Relaxed surfaces of Mg3O2H2 (R-3m)

Miller indices refer to the conventional cell with roughly a = 3.0 Å, c = 27.3 Å. A slab's termination, or an adsorbate's site, needn't be the most stable one. Unless it was free, the lattice is the bulk crystal's, which may come from another functional.

A (0001) slab (4 H, 6 Mg and 4 O atoms), relaxed in r2SCAN+rVV10:
14
Lattice="2.9797 0 0 -1.4898 2.5805 0 0 0 29.8452" pbc="T T F"
H 0 0 7.144
Mg 1.49 0.86 8.074
O 0 1.72 9.297
Mg 0 0 10.504
O 1.49 0.86 11.71
Mg 0 1.72 12.933
H 0 0 13.85
H 0 1.72 15.995
Mg 0 0 16.912
O 1.49 0.86 18.135
Mg 0 1.72 19.341
O 0 0 20.548
Mg 1.49 0.86 21.771
H 0 1.72 22.702
